Relaxed structures from a DFT study of these cases:
- tetrakis(dimethylamido)hafnium adsorbed on a full inhibitor layer of trimethoxy(propyl)silane (bound by Si(nPr)(OMe)3 + H* → SiC5H13O2* + CH4O; 1.6 per nm²) on amorphous Ta2O5 with 4.7 OH per nm²
- the reaction O-H* + Hf(NMe2)4 → O-Hf(NMe2)3* + HNMe2 (Hf(NMe2)4 = tetrakis(dimethylamido)hafnium) at a full inhibitor layer of trimethoxy(propyl)silane (bound by Si(nPr)(OMe)3 + H* → SiC5H13O2* + CH4O; 1.6 per nm²) on amorphous Ta2O5 with 4.7 OH per nm²
- the reaction Hf(NMe2)4 → HfC8H24N4(H2)* (in which the surface's O-H bond parts, with what it took from the surface in brackets; Hf(NMe2)4 = tetrakis(dimethylamido)hafnium) at a full inhibitor layer of trimethoxy(propyl)silane (bound by Si(nPr)(OMe)3 + H* → SiC5H13O2* + CH4O; 1.6 per nm²) on amorphous Ta2O5 with 4.7 OH per nm²
- the reaction O-[C5H13O2Si]* + Hf(NMe2)4 → O-Hf(NMe2)3* + [C5H13O2Si]NMe2 (Hf(NMe2)4 = tetrakis(dimethylamido)hafnium) at a full inhibitor layer of trimethoxy(propyl)silane (bound by Si(nPr)(OMe)3 + H* → SiC5H13O2* + CH4O; 1.6 per nm²) on amorphous Ta2O5 with 4.7 OH per nm²
- the reaction O-H* + Hf(NMe2)4 → O-Hf(NMe2)3* + HNMe2 (Hf(NMe2)4 = tetrakis(dimethylamido)hafnium) at a full inhibitor layer of trimethoxy(propyl)silane (bound by Si(nPr)(OMe)3 + H* → SiC5H13O2* + CH4O; 1.6 per nm²), less one molecule per cell, on amorphous Ta2O5 with 4.7 OH per nm²
- the reaction O-[C5H13O2Si]* + Hf(NMe2)4 → O-Hf(NMe2)3* + [C5H13O2Si]NMe2 (Hf(NMe2)4 = tetrakis(dimethylamido)hafnium) at a full inhibitor layer of trimethoxy(propyl)silane (bound by Si(nPr)(OMe)3 + H* → SiC5H13O2* + CH4O; 1.6 per nm²), less one molecule per cell, on amorphous Ta2O5 with 4.7 OH per nm²
- the reaction Hf(NMe2)4 → HfC8H24N4(H2)* (in which the surface's O-H bond parts, with what it took from the surface in brackets; Hf(NMe2)4 = tetrakis(dimethylamido)hafnium) at a full inhibitor layer of trimethoxy(propyl)silane (bound by Si(nPr)(OMe)3 + H* → SiC5H13O2* + CH4O; 1.6 per nm²), less one molecule per cell, on amorphous Ta2O5 with 4.7 OH per nm²

They can include metastable forms and reference structures, such as a clean host or a free molecule. Learned potentials proposed many of the starting structures, and made any amorphous part.

A slab (C13H48HfN4O68SiTa24), relaxed in r2SCAN+rVV10 with the first 49 atoms held:
159
Lattice="11.1278 0 0 -0.443 11.4116 0 0 0 30" pbc="T T F"
H 3.724 9.519 6
H 2.882 7.387 6.176
O 2.842 9.295 6.318
O 2.924 6.495 6.567
H 0.595 9.244 6.573
H 1.854 0.684 7.546
O 0.745 9.534 7.479
H 6.773 5.905 7.679
O 9.882 7.999 7.74
O 7.698 6.181 7.752
O 4.599 10.291 7.785
O 2.536 0.328 8.125
O 4.84 5.154 8.054
Ta 2.679 9.712 8.248
Ta 3.183 6.081 8.387
O 7.596 0.341 8.471
O 9.711 10.951 8.577
H 5.228 4.593 8.747
O 1.61 5.16 8.701
O 10.525 2.332 8.774
O 10.202 5.142 8.752
Ta 9.133 6.652 8.841
O 3.209 7.957 8.753
Ta 5.841 0.005 9.033
O 1.934 2.64 8.963
Ta 10.502 9.309 9.037
O 4.866 1.625 9.154
Ta 9.224 1.087 9.33
Ta 0.371 3.85 9.551
O 7.918 2.576 9.663
O 1.227 9.525 9.707
Ta 3.028 1.444 9.814
O 8.508 8.423 9.819
O 3.427 10.754 9.916
O -0.254 7.551 10.129
O 3.652 5.793 10.381
O 8.093 5.995 10.474
O 5.946 4.169 10.618
O 5.814 10.594 10.649
Ta 7.89 4.029 10.814
O 9.86 3.814 10.904
O 9.649 0.663 11.041
O 5.704 8.032 10.97
O 10.435 9.963 11.014
O 1.763 1.004 11.234
O 3.557 2.826 11.165
O 1.224 3.877 11.188
Ta 7.494 7.897 11.373
O 2.809 8.551 11.393
Ta 0.804 8.429 11.549
Ta 4.327 4.611 11.558
Ta 4.375 9.515 11.602
Ta -0.22 11.4 12.23
O 1.241 6.771 12.436
O 7.695 9.404 12.472
O 3.784 11.19 12.534
O -0.036 2.023 12.557
O 8.012 3.52 12.588
Ta 1.959 2.704 12.705
O 10.199 8.086 12.691
O 0.982 9.974 12.731
O 5.389 5.458 12.913
Ta 10.05 3.599 12.954
O 2.921 4.596 12.962
O 9.982 5.434 12.99
O 7.693 6.819 12.996
O 4.826 8.974 13.338
O 3.571 2.281 13.681
O 9.672 11.119 13.689
O 1.632 0.857 13.761
O 0.786 3.919 13.807
Ta 1.729 5.828 14.03
Ta 3.483 0.372 14.101
Ta 9.642 7.029 14.079
Ta 8.156 10.171 14.175
Ta 6.506 5.922 14.348
O 3.08 7.098 14.31
O 6.658 11.284 14.257
O 9.424 3.149 14.737
O 0.149 6.699 14.918
O 8.654 8.493 14.959
O 2.908 10.04 14.985
O 8.372 5.672 15.134
Ta 4.048 8.528 15.119
O 5.668 7.217 15.275
O 6.32 4.341 15.399
O 4.767 0.787 15.533
H 0.877 2.427 15.652
Ta 8.101 3.758 15.902
O 2.146 5.148 15.851
Ta 6.503 0.345 16.13
O 5.415 9.664 16.144
H 0.037 0.063 16.196
O 7.354 2.048 16.233
O 7.986 10.777 16.186
H 2.349 2.026 16.509
C 1.348 2.47 16.635
O 3.359 7.902 16.829
H 5.925 9.153 16.819
H 2.95 7.025 16.851
H 8.357 10.307 16.938
Si 1.656 4.236 17.094
H 1.049 11.144 17.124
C 0.486 0.16 17.187
H 4.521 4.95 17.298
H 4.318 3.201 17.446
H 0.316 6.905 17.415
H 8.284 7.683 17.38
C 0.529 1.625 17.612
O 8.816 4.176 17.572
H 10.636 2.015 17.656
H 9.784 4.376 17.698
H 6.043 6.627 17.669
O 0.267 4.852 17.768
H 3.548 10.099 17.922
H 10.593 10.963 17.892
O 6.317 0.121 17.959
C 4.156 4.158 17.957
O 2.782 4.358 18.282
C 0.277 6.205 18.252
C 8.108 8.116 18.373
H 8.718 9.017 18.484
H 4.166 0.917 18.619
H 0.926 1.718 18.629
C 5.942 7.167 18.617
N 6.697 8.416 18.585
H 8.133 1.42 18.811
H 10.487 6.362 18.818
H 4.875 7.349 18.755
H 4.73 4.165 18.885
H 1.134 6.361 18.912
N 3.631 10.243 18.929
H 2.555 0.316 19.086
H 8.463 7.39 19.119
C 3.631 0.205 19.243
H 1.708 9.395 19.241
H 9.726 0.948 19.436
H 6.3 6.507 19.42
H 3.061 8.26 19.373
Hf 5.974 10.129 19.464
C 2.739 9.276 19.591
C 8.654 1.001 19.671
N 7.688 11.106 20.01
H 3.846 0.411 20.294
H 8.555 1.707 20.512
H 2.779 9.449 20.665
H 9.516 10.389 20.793
C 8.464 10.523 21.091
H 5.065 7.704 21.201
H 8.071 9.544 21.377
N 5.357 9.779 21.402
H 6.059 0.366 21.99
C 5.025 8.489 21.961
H 8.462 11.16 21.988
H 4.014 8.468 22.4
C 5.292 10.818 22.404
H 5.724 8.206 22.765
H 4.273 10.952 22.803
H 5.943 10.594 23.264

A slab (C11H41HfN3O68SiTa24), relaxed in r2SCAN+rVV10 with the first 49 atoms held:
149
Lattice="11.1278 0 0 -0.443 11.4116 0 0 0 30" pbc="T T F"
H 3.724 9.519 6
H 2.882 7.387 6.176
O 2.842 9.295 6.318
O 2.924 6.495 6.567
H 0.595 9.244 6.573
H 1.854 0.684 7.546
O 0.745 9.534 7.479
H 6.773 5.905 7.679
O 9.882 7.999 7.74
O 7.698 6.181 7.752
O 4.599 10.291 7.785
O 2.536 0.328 8.125
O 4.84 5.154 8.054
Ta 2.679 9.712 8.248
Ta 3.183 6.081 8.387
O 7.596 0.341 8.471
O 9.711 10.951 8.577
H 5.228 4.593 8.747
O 1.61 5.16 8.701
O 10.525 2.332 8.774
O 10.202 5.142 8.752
Ta 9.133 6.652 8.841
O 3.209 7.957 8.753
Ta 5.841 0.005 9.033
O 1.934 2.64 8.963
Ta 10.502 9.309 9.037
O 4.866 1.625 9.154
Ta 9.224 1.087 9.33
Ta 0.371 3.85 9.551
O 7.918 2.576 9.663
O 1.227 9.525 9.707
Ta 3.028 1.444 9.814
O 8.508 8.423 9.819
O 3.427 10.754 9.916
O -0.254 7.551 10.129
O 3.652 5.793 10.381
O 8.093 5.995 10.474
O 5.946 4.169 10.618
O 5.814 10.594 10.649
Ta 7.89 4.029 10.814
O 9.86 3.814 10.904
O 9.649 0.663 11.041
O 5.704 8.032 10.97
O 10.435 9.963 11.014
O 1.763 1.004 11.234
O 3.557 2.826 11.165
O 1.224 3.877 11.188
Ta 7.494 7.897 11.373
O 2.809 8.551 11.393
Ta 0.808 8.432 11.544
Ta 4.327 4.609 11.556
Ta 4.377 9.511 11.607
Ta -0.218 11.405 12.225
O 1.232 6.764 12.417
O -0.041 2.027 12.548
O 7.692 9.4 12.482
O 3.76 11.19 12.523
O 8.016 3.527 12.59
Ta 1.955 2.702 12.709
O 10.203 8.1 12.692
O 0.994 9.983 12.723
O 5.389 5.452 12.919
Ta 10.056 3.606 12.95
O 2.923 4.588 12.962
O 9.992 5.442 12.982
O 7.698 6.814 12.991
O 4.817 8.984 13.339
O 3.561 2.261 13.68
O 9.695 11.111 13.705
O 1.608 0.861 13.764
O 0.791 3.916 13.818
Ta 1.729 5.831 14.013
Ta 3.451 0.348 14.089
Ta 9.65 7.035 14.073
O 3.087 7.104 14.246
Ta 8.175 10.174 14.174
O 6.709 11.35 14.209
Ta 6.505 5.934 14.346
O 9.436 3.164 14.733
O 0.157 6.706 14.91
O 8.648 8.481 14.959
O 2.882 10.027 15.002
O 8.381 5.676 15.125
Ta 4.009 8.514 15.13
O 5.683 7.255 15.254
O 6.325 4.369 15.422
O 4.778 0.772 15.479
O 2.175 5.197 15.842
H 0.81 2.432 15.901
Ta 8.117 3.78 15.894
Ta 6.518 0.374 16.053
O 5.409 9.681 16.115
O 7.367 2.058 16.172
O 7.918 10.681 16.192
H 2.49 2.21 16.332
H 6.125 9.095 16.399
H 0.226 0.06 16.641
C 1.516 2.532 16.732
H 2.998 6.887 16.792
O 3.378 7.779 16.79
H 7.978 10.021 16.926
H 1.486 11.205 17.017
Si 1.715 4.325 17.127
H 7.859 7.238 17.23
C 0.982 0.16 17.426
H 4.562 5.224 17.407
H 0.421 6.931 17.4
O 8.848 4.157 17.565
H 4.444 3.479 17.695
H 9.822 4.343 17.68
O 0.272 4.877 17.738
O 6.362 0.205 17.93
C 1.104 1.609 17.882
H 6.235 7.418 17.917
H 9.664 8.795 17.992
C 4.196 4.465 18.104
C 7.303 7.546 18.125
C 0.181 6.234 18.206
H 0.146 1.945 18.296
O 2.795 4.605 18.328
H 0.265 10.908 18.25
H 10.282 6.401 18.529
N 7.605 8.93 18.486
H 2.596 9.182 18.624
H 1.83 1.685 18.698
C 9.014 9.071 18.836
H 7.572 6.85 18.934
H 3.239 10.804 18.904
H 0.859 6.388 19.048
H 4.703 4.585 19.062
H 9.247 10.103 19.104
Hf 6.138 10.188 19.261
C 3.122 9.811 19.351
H 3.846 7.222 19.51
H 8.575 0.765 19.677
H 9.288 8.431 19.687
N 4.419 9.248 19.685
C 4.325 7.907 20.224
H 2.492 9.92 20.245
H 5.319 7.508 20.454
C 8.378 0.601 20.744
N 6.893 11.019 20.936
H 9.324 0.297 21.214
H 8.091 1.574 21.166
H 3.74 7.888 21.155
C 6.557 10.839 22.331
H 5.765 10.096 22.437
H 6.648 0.364 22.785
H 7.425 10.5 22.914

A slab (C13H48HfN4O68SiTa24), relaxed in r2SCAN+rVV10 with the first 49 atoms held:
159
Lattice="11.1278 0 0 -0.443 11.4116 0 0 0 30" pbc="T T F"
H 3.724 9.519 6
H 2.882 7.387 6.176
O 2.842 9.295 6.318
O 2.924 6.495 6.567
H 0.595 9.244 6.573
H 1.854 0.684 7.546
O 0.745 9.534 7.479
H 6.773 5.905 7.679
O 9.882 7.999 7.74
O 7.698 6.181 7.752
O 4.599 10.291 7.785
O 2.536 0.328 8.125
O 4.84 5.154 8.054
Ta 2.679 9.712 8.248
Ta 3.183 6.081 8.387
O 7.596 0.341 8.471
O 9.711 10.951 8.577
H 5.228 4.593 8.747
O 1.61 5.16 8.701
O 10.525 2.332 8.774
O 10.202 5.142 8.752
Ta 9.133 6.652 8.841
O 3.209 7.957 8.753
Ta 5.841 0.005 9.033
O 1.934 2.64 8.963
Ta 10.502 9.309 9.037
O 4.866 1.625 9.154
Ta 9.224 1.087 9.33
Ta 0.371 3.85 9.551
O 7.918 2.576 9.663
O 1.227 9.525 9.707
Ta 3.028 1.444 9.814
O 8.508 8.423 9.819
O 3.427 10.754 9.916
O -0.254 7.551 10.129
O 3.652 5.793 10.381
O 8.093 5.995 10.474
O 5.946 4.169 10.618
O 5.814 10.594 10.649
Ta 7.89 4.029 10.814
O 9.86 3.814 10.904
O 9.649 0.663 11.041
O 5.704 8.032 10.97
O 10.435 9.963 11.014
O 1.763 1.004 11.234
O 3.557 2.826 11.165
O 1.224 3.877 11.188
Ta 7.494 7.897 11.373
O 2.809 8.551 11.393
Ta 4.327 4.622 11.551
Ta 0.795 8.432 11.576
Ta 4.371 9.498 11.583
Ta 0.195 0.022 12.212
O -0.079 2.045 12.518
O 7.721 9.396 12.455
O 3.741 11.089 12.542
O 7.983 3.551 12.604
O 1.34 6.835 12.573
Ta 1.922 2.712 12.706
O 10.266 8.087 12.749
O 1.031 10.03 12.694
O 5.342 5.695 12.76
O 2.961 4.574 13.029
O 10 5.427 12.983
O 7.761 6.823 12.953
Ta 10.007 3.576 13.059
O 4.804 8.9 13.377
O 3.503 2.132 13.624
O 9.668 11.109 13.677
O 1.481 0.855 13.8
O 0.783 3.907 13.814
Ta 3.287 0.221 14.053
Ta 1.766 5.797 14.125
Ta 9.66 6.972 14.09
Ta 6.507 5.955 14.219
Ta 8.177 10.142 14.168
O 6.601 11.174 14.156
O 3.054 7.031 14.715
O 9.432 3.179 14.809
O 6.156 4.274 15.001
O 0.133 6.638 14.981
O 8.68 8.478 14.954
O 2.828 9.894 15.002
O 8.288 5.667 15.104
Ta 4.183 8.561 15.153
O 5.768 7.228 15.264
O 4.581 0.697 15.436
Ta 7.814 3.7 15.814
Ta 6.322 0.219 15.932
O 7.165 1.923 15.912
O 1.976 4.938 15.912
O 7.956 10.792 16.123
O 5.322 9.742 16.169
H 3.109 2.632 16.368
H 5.471 5.357 16.824
H 10.466 3.622 16.935
H 8.381 10.362 16.866
H 1.765 1.67 17.028
H 3.234 7.061 17.129
H 3.81 4.979 17.207
H 10.199 5.321 17.214
H 7.051 6.885 17.237
O 3.941 7.726 17.19
H 8.341 8.054 17.233
C 2.62 2.306 17.289
H 0.641 7.326 17.314
H 5.056 3.728 17.369
Si 1.426 4.692 17.398
O 7.769 4.131 17.525
C 4.834 4.788 17.484
H 6.273 9.181 17.539
C 10.743 4.452 17.594
O 6.298 0.324 17.903
H 3.332 1.715 17.87
C 7.569 7.61 17.866
O 2.204 3.417 18.078
H 6.75 1.104 18.243
C 1.006 7.129 18.327
O 1.89 5.997 18.354
N 6.625 8.643 18.358
H 9.552 2.164 18.658
H 8.029 7.104 18.714
H 1.567 7.995 18.672
H 4.067 10.054 18.717
N 5.117 5.23 18.864
H 8.083 10.112 18.851
C 10.346 4.127 19.047
H 6.119 5.034 18.955
H 0.15 6.959 18.989
H 0.14 2.165 19.102
Hf 4.9 7.467 19.11
H 9.357 4.546 19.241
H 2.363 10.042 19.166
C 10.3 2.627 19.309
C 7.284 9.535 19.327
C 3.378 9.871 19.553
H 4.558 3.36 19.691
H 6.562 10.241 19.731
H -0.084 4.596 19.754
C 4.423 4.425 19.895
H 3.358 4.64 19.864
N 3.534 8.53 20.094
H 7.708 8.926 20.123
H 7.319 5.511 20.199
H 10.033 2.408 20.346
H 3.59 10.635 20.312
N 6.024 7.089 20.833
H 4.833 4.677 20.872
H 1.609 8.325 20.93
C 7.111 6.153 21.057
C 2.668 8.237 21.207
H 8.053 6.679 21.282
H 2.839 7.219 21.565
H 6.913 5.5 21.921
H 5.161 8.681 21.92
C 5.904 7.897 22.04
H 2.844 8.925 22.047
H 6.863 8.375 22.296
H 5.623 7.279 22.907

A slab (C13H48HfN4O68SiTa24), relaxed in r2SCAN+rVV10 with the first 49 atoms held:
159
Lattice="11.1278 0 0 -0.443 11.4116 0 0 0 30" pbc="T T F"
H 3.724 9.519 6
H 2.882 7.387 6.176
O 2.842 9.295 6.318
O 2.924 6.495 6.567
H 0.595 9.244 6.573
H 1.854 0.684 7.546
O 0.745 9.534 7.479
H 6.773 5.905 7.679
O 9.882 7.999 7.74
O 7.698 6.181 7.752
O 4.599 10.291 7.785
O 2.536 0.328 8.125
O 4.84 5.154 8.054
Ta 2.679 9.712 8.248
Ta 3.183 6.081 8.387
O 7.596 0.341 8.471
O 9.711 10.951 8.577
H 5.228 4.593 8.747
O 1.61 5.16 8.701
O 10.525 2.332 8.774
O 10.202 5.142 8.752
Ta 9.133 6.652 8.841
O 3.209 7.957 8.753
Ta 5.841 0.005 9.033
O 1.934 2.64 8.963
Ta 10.502 9.309 9.037
O 4.866 1.625 9.154
Ta 9.224 1.087 9.33
Ta 0.371 3.85 9.551
O 7.918 2.576 9.663
O 1.227 9.525 9.707
Ta 3.028 1.444 9.814
O 8.508 8.423 9.819
O 3.427 10.754 9.916
O -0.254 7.551 10.129
O 3.652 5.793 10.381
O 8.093 5.995 10.474
O 5.946 4.169 10.618
O 5.814 10.594 10.649
Ta 7.89 4.029 10.814
O 9.86 3.814 10.904
O 9.649 0.663 11.041
O 5.704 8.032 10.97
O 10.435 9.963 11.014
O 1.763 1.004 11.234
O 3.557 2.826 11.165
O 1.224 3.877 11.188
Ta 7.494 7.897 11.373
O 2.809 8.551 11.393
Ta 4.313 4.615 11.563
Ta 0.804 8.372 11.589
Ta 4.366 9.524 11.552
Ta -0.206 11.39 12.209
O 1.213 6.811 12.532
O 7.705 9.406 12.457
O 3.742 11.176 12.479
O -0.034 2.033 12.556
O 8.008 3.511 12.58
Ta 1.96 2.718 12.72
O 10.151 8.112 12.728
O 0.994 9.977 12.729
O 5.372 5.548 12.861
Ta 10.043 3.587 12.961
O 2.936 4.572 13.009
O 9.951 5.426 13.013
O 7.683 6.817 13.01
O 4.914 9.048 13.299
O 3.574 2.224 13.659
O 9.703 11.103 13.696
O 1.594 0.865 13.784
O 0.795 3.915 13.867
Ta 3.424 0.31 14.049
Ta 9.627 7.013 14.087
O 3.146 7.103 14.134
Ta 1.744 5.771 14.222
Ta 8.201 10.142 14.154
O 6.71 11.285 14.212
Ta 6.484 5.923 14.312
O 9.361 3.111 14.7
O 2.881 9.981 14.925
O 0.103 6.672 14.96
Ta 4.052 8.482 14.955
O 8.622 8.468 14.986
O 6.277 4.197 15.13
O 8.307 5.642 15.189
O 5.632 7.17 15.308
O 4.768 0.693 15.442
H 10.857 1.404 15.572
Ta 7.986 3.703 15.815
Ta 6.483 0.271 16.023
H 2.319 3.032 16.034
O 2.241 5.504 15.975
O 7.27 1.976 16.134
O 5.452 9.64 16.057
O 8.005 10.744 16.165
H 6.055 9.026 16.492
C 10.991 1.588 16.635
H 3.954 3.212 16.644
H 0.555 8.209 16.602
O 3.308 7.951 16.716
O 0.011 2.995 16.832
C 2.958 2.842 16.89
H 8.352 10.221 16.892
H 0.75 1.037 16.969
H 3.041 1.76 17.057
H 10.115 1.218 17.177
H 9.835 6.056 17.342
H 2.873 8.611 17.282
H 1.042 9.775 17.27
H 6.453 5.634 17.524
C 0.65 8.774 17.531
O 8.415 3.942 17.642
H 5.267 4.311 17.571
O 6.335 0.12 17.941
H 10.756 8.947 17.921
Hf 2.533 6.253 18.032
N 2.416 3.502 18.093
C 5.623 5.192 18.106
O 0.457 5.257 18.116
Si 0.674 3.607 18.185
H 5.869 7.829 18.189
H 7.744 3.969 18.334
C 10.346 5.967 18.299
N 4.591 6.149 18.305
H 5.574 10.776 18.439
N 1.482 8.079 18.5
H 10.6 6.949 18.684
C 5.152 7.348 18.882
H 9.715 5.434 19.006
H 6.074 4.848 19.068
H 4.377 8.083 19.124
H 0.479 0.833 19.234
H 3.113 1.911 19.314
C 3.113 3.007 19.29
H 4.15 3.344 19.291
H 9.919 2.877 19.415
H 1.889 9.89 19.516
C 10.983 2.88 19.688
C 1.544 8.858 19.716
H 5.7 7.141 19.815
C 0.258 1.454 20.108
N 2.457 5.929 20.146
H 2.639 3.392 20.19
H 0.557 8.959 20.202
H 9.382 0.668 20.353
H 0.394 6.323 20.404
H 2.227 8.405 20.433
H -0.059 3.556 20.544
H 4.469 5.416 20.511
H 1.185 1.494 20.685
C 10.301 0.774 20.934
C 3.558 5.665 21.049
C 1.276 6.044 20.975
H 10.169 11.191 21.26
H 1.056 5.103 21.511
H 3.334 4.826 21.733
H 3.77 6.53 21.702
H 10.063 1.362 21.824
H 1.402 6.804 21.764

A slab (C6H29HfN3O66Ta24), relaxed in r2SCAN+rVV10 with the first 49 atoms held:
129
Lattice="11.1278 0 0 -0.443 11.4116 0 0 0 30" pbc="T T F"
H 3.724 9.519 6
H 2.882 7.387 6.176
O 2.842 9.295 6.318
O 2.924 6.495 6.567
H 0.595 9.244 6.573
H 1.854 0.684 7.546
O 0.745 9.534 7.479
H 6.773 5.905 7.679
O 9.882 7.999 7.74
O 7.698 6.181 7.752
O 4.599 10.291 7.785
O 2.536 0.328 8.125
O 4.84 5.154 8.054
Ta 2.679 9.712 8.248
Ta 3.183 6.081 8.387
O 7.596 0.341 8.471
O 9.711 10.951 8.577
H 5.228 4.593 8.747
O 1.61 5.16 8.701
O 10.525 2.332 8.774
O 10.202 5.142 8.752
Ta 9.133 6.652 8.841
O 3.209 7.957 8.753
Ta 5.841 0.005 9.033
O 1.934 2.64 8.963
Ta 10.502 9.309 9.037
O 4.866 1.625 9.154
Ta 9.224 1.087 9.33
Ta 0.371 3.85 9.551
O 7.918 2.576 9.663
O 1.227 9.525 9.707
Ta 3.028 1.444 9.814
O 8.508 8.423 9.819
O 3.427 10.754 9.916
O -0.254 7.551 10.129
O 3.652 5.793 10.381
O 8.093 5.995 10.474
O 5.946 4.169 10.618
O 5.814 10.594 10.649
Ta 7.89 4.029 10.814
O 9.86 3.814 10.904
O 9.649 0.663 11.041
O 5.704 8.032 10.97
O 10.435 9.963 11.014
O 1.763 1.004 11.234
O 3.557 2.826 11.165
O 1.224 3.877 11.188
Ta 7.494 7.897 11.373
O 2.809 8.551 11.393
Ta 4.333 4.613 11.557
Ta 0.791 8.426 11.556
Ta 4.365 9.526 11.563
Ta -0.231 11.405 12.229
O 1.225 6.788 12.441
O -0.047 2.028 12.548
O 7.696 9.418 12.458
O 3.753 11.162 12.517
O 7.997 3.502 12.589
Ta 1.949 2.703 12.7
O 10.176 8.082 12.694
O 0.979 9.983 12.731
O 5.376 5.479 12.911
Ta 10.009 3.564 13.011
O 2.921 4.577 12.961
O 9.986 5.41 12.989
O 7.668 6.824 12.99
O 4.863 9.012 13.327
O 3.568 2.238 13.65
O 9.668 11.112 13.693
O 1.594 0.864 13.785
O 0.799 3.897 13.84
Ta 1.7 5.773 14.02
Ta 3.435 0.34 14.082
Ta 9.619 6.994 14.065
O 3.073 7.13 14.192
Ta 8.163 10.145 14.165
O 6.624 11.228 14.257
Ta 6.46 5.938 14.381
O 9.446 3.145 14.77
O 0.116 6.656 14.937
Ta 4.027 8.502 14.985
O 8.637 8.477 14.953
O 2.86 9.996 14.964
O 8.324 5.673 15.093
O 5.636 7.269 15.315
O 6.221 4.412 15.443
O 4.725 0.746 15.497
O 2.236 5.325 15.797
Ta 8.039 3.773 15.926
Ta 6.467 0.339 16.07
O 7.264 2.007 16.164
H 0.893 3.286 16.203
O 5.305 9.661 16.199
O 7.938 10.729 16.179
H 0.569 8.611 16.484
H 6.002 9.066 16.502
O 3.189 7.801 16.784
H 8.354 10.315 16.939
H 4.234 4.328 17.228
C 0.81 3.144 17.277
H 3.11 8.513 17.43
H 10.192 8.451 17.396
H 0.054 2.381 17.486
O 8.672 4.154 17.509
H 10.656 4.688 17.514
C 0.151 8.604 17.492
Hf 2.008 6.11 17.574
H 1.774 2.816 17.67
N 0.431 4.423 17.924
H 0.308 9.603 17.928
O 6.33 0.164 17.986
C 4.365 4.454 18.305
N 0.768 7.576 18.311
H 5.536 10.791 18.411
H 5.37 4.867 18.467
H 4.338 3.458 18.768
N 3.336 5.328 18.864
C 0.128 4.18 19.349
H 10.506 3.391 19.446
H 10.336 7.495 19.75
C 0.294 7.666 19.676
H 10.856 5.085 19.8
H 1.043 3.887 19.865
H 0.496 8.659 20.105
C 3.512 5.52 20.285
H 0.784 6.931 20.32
H 4.503 5.938 20.512
H 2.764 6.208 20.686
H 3.429 4.572 20.837

A molecule (C7H19NO2Si), relaxed in r2SCAN+rVV10:
30
C7H19NO2Si
Si -0.126 0.598 -0.174
C -1.601 -3.071 1.3
C -0.746 -2.069 0.535
C -1.175 -0.616 0.765
H -1.275 -4.098 1.124
H -1.552 -2.882 2.375
H -2.649 -2.995 1.002
H 0.303 -2.187 0.826
H -0.784 -2.3 -0.536
H -2.229 -0.484 0.492
H -1.12 -0.377 1.834
C -1.49 0.236 -2.441
O -0.234 0.336 -1.793
H -1.319 0.237 -3.517
H -2.142 1.079 -2.189
H -2.004 -0.693 -2.171
C -0.151 3.271 -0.251
O -0.714 2.069 0.254
H -0.726 4.107 0.147
H 0.893 3.378 0.057
H -0.193 3.301 -1.344
C 2.054 0.92 1.441
N 1.548 0.521 0.144
C 2.514 -0.202 -0.654
H 2.358 0.055 2.049
H 2.931 1.571 1.336
H 1.293 1.472 1.996
H 2.853 -1.12 -0.153
H 3.402 0.416 -0.841
H 2.081 -0.472 -1.615
